Relaxed structures from a DFT study of interstitial H in amorphous InGaZnO4 of low density (4.75 g/cm³)

They can include metastable forms and reference structures, such as a clean host or a free molecule. Learned potentials proposed many of the starting structures, and made any amorphous part.

A periodic cell (24 Ga, 1 H, 24 In, 96 O and 24 Zn atoms, charge -1), relaxed in HSE06:
169
Lattice="13.8357 0 0 0 13.8357 0 0 0 13.8357" pbc="T T T"
O 8.548 8.62 0.12
O 13.278 10.303 0.226
O 5.345 11.594 0.162
O 6.995 5.318 0.287
In 2.898 7.413 0.426
O 11.761 7.967 0.567
O 3.071 9.614 0.628
Zn 1.384 10.618 0.55
O 10.208 11.298 0.657
O 0.887 7.532 0.791
Zn 8.713 4.627 0.903
Ga 8.64 10.315 0.966
O 9.788 6.166 1.272
In 11.528 9.874 1.31
O 8.799 2.842 1.586
Zn 5.813 5.603 1.706
Zn 8.092 13.408 1.715
O 13.296 5.452 1.779
O 4.171 6.759 1.88
Zn 8.53 7.579 1.928
Ga 5.781 11.848 1.93
Zn 11.589 6.309 1.981
O 7.586 11.422 1.957
O 6.134 13.619 2.233
O 9.586 9.307 2.448
Zn 0.677 6.729 2.606
O 1.253 10.88 2.553
O 7.127 6.678 2.803
O 4.745 4.41 3.025
O 4.6 11.217 3.143
O 12.085 10.461 3.219
O 8.842 0.457 3.297
Ga 8.473 2.32 3.254
Ga 3.856 5.948 3.527
Ga 13.811 10.014 3.547
Ga 2.818 11.011 3.508
O 6.681 2.338 3.586
Ga 6.015 0.646 3.811
O 11.227 6.796 3.838
O 0.161 8.2 3.781
O 2.124 6.277 4.076
In 10.306 10.138 4.271
O 4.45 1.366 4.376
Ga 5.083 3.196 4.383
O 3.113 9.402 4.376
Ga 6.637 6.978 4.523
O 6.501 8.785 4.745
O 9.218 3.146 4.777
Zn 9.692 6.929 4.834
Zn 4.929 9.876 4.75
O 2.412 12.306 4.806
Zn 12.674 7.153 4.947
O 8.89 11.559 4.943
Ga 8.675 13.387 4.888
O 4.941 6.42 4.987
Zn 3.308 0.14 5.314
O 12.67 2.313 5.272
O 6.881 13.66 5.297
O 8.109 6.079 5.414
In 1.744 8.274 5.394
O 0.37 10.226 5.386
O 1.759 1.333 5.497
Zn 10.763 2.208 5.54
O 9.291 8.789 5.523
O 13.371 13.109 5.472
O 3.592 3.796 5.598
O 6.301 3.905 5.723
Ga 8.085 4.229 5.8
Zn 1.794 5.354 5.788
In 7.609 10.094 5.848
Ga 0.968 11.938 5.849
O 10.074 0.288 5.877
Ga 13.829 1.051 5.89
O 11.286 10.737 6.138
O 5.82 11.047 6.121
O 0.36 6.808 6.165
In 11.51 12.723 6.325
Ga 2.435 2.679 6.528
O 11.708 8.044 6.544
Zn 12.819 9.715 6.745
Ga 5.973 12.768 6.721
Zn 12.948 3.525 6.838
In 4.962 5.125 6.794
O 1.07 3.93 6.984
O 11.765 5.133 7.009
O 4.366 13.563 6.963
O 2.526 8.899 7.247
O 3.016 5.852 7.35
O 11.114 2.636 7.514
In 10.042 8.876 7.534
O 8.672 4.228 7.595
H 8.742 6.351 7.608
O 0.952 11.782 7.649
O 13.781 1.155 7.719
In 12.816 6.786 7.834
O 5.616 6.997 7.773
O 7.999 9.618 7.925
O 3.07 1.997 8.089
Ga 10.523 4.274 8.094
Zn 10.389 1.06 8.233
O 8.925 7.071 8.235
O 7.12 12.734 8.178
In 3.687 7.63 8.327
O 11.492 13.314 8.308
O 13.501 9.005 8.43
Zn 1.419 10.008 8.423
O 5.392 3.919 8.492
In 1.765 5.041 8.864
In 6.971 7.955 8.929
In 0.154 13.361 8.855
In 3.605 13.817 8.867
O 8.733 1.401 9.043
O 10.848 10.092 9.041
Zn 7.877 11.1 9.144
In 7.401 3.358 9.17
O 13.685 5.519 9.239
Ga 4.08 2.936 9.308
O 3.776 11.661 9.256
O 11.567 7.419 9.543
Ga 7.911 13.718 9.552
O 10.704 4.79 9.83
Ga 12.256 9.127 9.829
O 2.481 6.835 9.862
O 4.94 8.604 9.904
In 11.1 12.014 9.879
O 1.898 13.5 9.997
Ga 4.828 10.484 10.119
O 13.215 11.935 10.125
O 9.06 12.354 10.131
O 4.568 1.392 10.223
O 2.883 3.989 10.236
In 9.349 6.363 10.324
O 1.775 9.714 10.331
O 7.704 5.083 10.393
O 6.571 10.796 10.525
O 8.003 8.016 10.7
In 12.431 5.948 10.843
Ga 6.236 1.735 11.026
Ga 1.709 8.008 11.048
In 2.273 11.691 10.96
O 6.824 13.78 11.103
Ga 4.859 7.66 11.618
O 12.423 9.567 11.562
Zn 3.268 5.122 11.744
O 5.088 5.866 11.723
O 0.188 7.23 11.83
O 4.173 11.082 11.789
O 11.348 12.55 11.921
O 10.535 6.399 12.014
In 6.878 4.637 12.234
O 3.149 8.021 12.247
In 13.11 11.442 12.222
In 6.368 12.082 12.215
Zn 7.595 9.124 12.251
O 12.66 4.689 12.498
O 6.521 2.583 12.624
Zn 10.771 4.424 12.592
O 1.254 11.755 12.739
O 5.678 8.854 12.766
O 9.093 3.759 12.88
O 8.053 11.045 12.891
In 9.597 12.485 12.876
Zn 13.206 8.473 13.151
O 2.301 5.451 13.326
Ga 4.399 10.101 13.364
Zn 10.091 7.41 13.546
Zn 8.267 2.091 13.62
In 0.281 5.619 13.69
O 8.541 0.149 13.769

A periodic cell (24 Ga, 24 In, 96 O and 24 Zn atoms), relaxed in r2SCAN:
168
Lattice="13.8357 0 0 0 13.8357 0 0 0 13.8357" pbc="T T T"
O 8.605 8.556 0.179
O 13.283 10.299 0.228
O 5.304 11.524 0.177
O 6.992 5.212 0.283
In 2.919 7.386 0.402
O 11.801 7.926 0.554
Zn 1.374 10.563 0.56
O 3.057 9.583 0.666
O 10.229 11.271 0.675
O 0.9 7.55 0.788
Zn 8.729 4.61 0.917
Ga 8.679 10.263 1.011
O 9.83 6.121 1.281
In 11.557 9.832 1.338
O 8.868 2.812 1.55
Zn 5.809 5.587 1.676
Zn 8.117 13.376 1.687
O 13.34 5.441 1.784
O 4.184 6.729 1.866
O 7.606 11.408 1.939
Ga 5.793 11.815 1.922
Zn 11.635 6.281 1.988
Zn 8.612 7.547 1.992
O 6.155 13.607 2.157
O 9.623 9.277 2.492
O 1.267 10.865 2.547
Zn 0.697 6.737 2.608
O 7.106 6.69 2.711
O 4.777 4.391 3.017
Ga 8.518 2.28 3.215
O 12.122 10.462 3.234
O 4.629 11.253 3.182
O 8.88 0.419 3.263
Ga 3.868 5.925 3.516
Ga 2.84 10.992 3.49
O 6.72 2.314 3.55
Ga 0.007 10.017 3.578
Ga 6.023 0.622 3.744
O 11.267 6.82 3.829
O 0.202 8.197 3.798
O 2.141 6.245 4.08
O 4.458 1.355 4.303
In 10.366 10.133 4.328
Ga 5.131 3.17 4.361
Ga 6.646 6.994 4.442
O 3.156 9.383 4.355
O 9.274 3.159 4.691
O 6.545 8.798 4.682
Zn 4.96 9.866 4.747
Zn 9.736 6.966 4.843
O 2.405 12.302 4.767
Ga 8.673 13.377 4.868
O 4.964 6.422 4.962
Zn 12.711 7.144 4.954
O 8.916 11.562 4.957
Zn 3.309 0.12 5.195
O 6.87 13.639 5.244
O 12.665 2.294 5.319
O 8.123 6.094 5.262
In 1.789 8.271 5.402
O 0.418 10.228 5.423
O 1.768 1.302 5.49
Zn 10.76 2.247 5.562
O 3.663 3.748 5.608
O 9.346 8.78 5.58
O 13.365 13.104 5.554
O 6.361 3.865 5.722
Ga 8.139 4.284 5.658
Zn 1.806 5.339 5.791
O 9.978 0.352 5.943
Ga 0.004 1.04 5.922
In 7.656 10.062 5.858
Ga 0.994 11.951 5.869
O 11.344 10.805 6.134
O 5.84 11.002 6.135
O 0.414 6.79 6.168
In 11.457 12.793 6.379
Ga 2.476 2.642 6.502
O 11.756 8.044 6.543
In 5.01 5.112 6.749
Zn 12.804 9.738 6.745
Ga 5.973 12.74 6.655
Zn 12.985 3.477 6.887
O 4.366 13.551 6.857
O 1.112 3.887 6.972
O 11.864 5.113 6.966
O 2.591 8.862 7.264
O 8.767 4.192 7.422
O 3.054 5.778 7.367
O 11.044 2.624 7.552
In 10.045 8.703 7.657
O 1.17 11.895 7.676
O 13.797 1.201 7.759
In 12.893 6.79 7.828
O 5.629 6.878 7.798
O 8.001 9.616 7.936
Ga 10.569 4.349 8.035
O 3.084 1.927 8.079
Zn 10.114 1.122 8.188
O 7.07 12.75 8.166
O 11.295 13.432 8.35
O 8.962 7.083 8.39
In 3.712 7.559 8.361
O 13.582 9.096 8.394
Zn 1.512 10.049 8.385
O 5.492 3.753 8.484
In 3.526 13.683 8.712
In 7.492 3.432 8.85
In 1.774 4.958 8.859
In 7.055 7.874 8.877
In 0.197 13.4 8.888
O 8.381 1.505 9.102
O 10.87 10.106 9.052
Zn 7.913 11.105 9.097
O 13.706 5.468 9.239
O 3.759 11.588 9.198
Ga 4.095 2.872 9.275
O 11.693 7.462 9.51
Ga 7.756 13.687 9.593
O 10.732 4.792 9.793
Ga 12.344 9.187 9.8
O 4.967 8.562 9.862
In 11.076 12.039 9.861
O 2.543 6.713 9.952
Ga 4.846 10.426 10.042
O 1.96 13.513 10.047
O 4.713 1.331 10.116
O 13.221 11.943 10.081
O 9.004 12.422 10.146
O 2.952 3.925 10.223
O 7.749 4.799 10.341
In 9.294 6.293 10.287
O 1.839 9.662 10.298
O 6.592 10.745 10.438
In 12.43 5.967 10.826
O 7.688 7.7 10.885
In 2.298 11.641 10.951
Ga 1.773 7.983 11.069
O 6.734 13.63 11.204
Ga 5.886 1.369 11.45
Zn 3.259 5.247 11.621
Ga 5.006 7.662 11.59
O 12.482 9.566 11.553
O 5.133 5.85 11.67
O 4.217 11.019 11.75
O 0.231 7.225 11.833
O 11.353 12.543 11.902
O 10.493 6.395 11.976
In 6.892 4.676 12.195
O 3.259 8.055 12.233
In 13.123 11.446 12.22
In 6.365 11.824 12.231
Zn 7.657 8.959 12.337
O 6.586 2.567 12.489
O 12.646 4.716 12.499
Zn 10.777 4.443 12.603
O 1.284 11.707 12.734
O 5.725 8.858 12.804
O 9.103 3.748 12.857
O 8.108 10.918 12.881
In 9.601 12.417 12.865
Zn 13.243 8.475 13.142
O 2.324 5.477 13.249
Ga 4.352 10.024 13.35
Zn 10.134 7.369 13.548
Zn 8.482 2.052 13.595
O 8.558 0.131 13.733
In 0.296 5.644 13.672
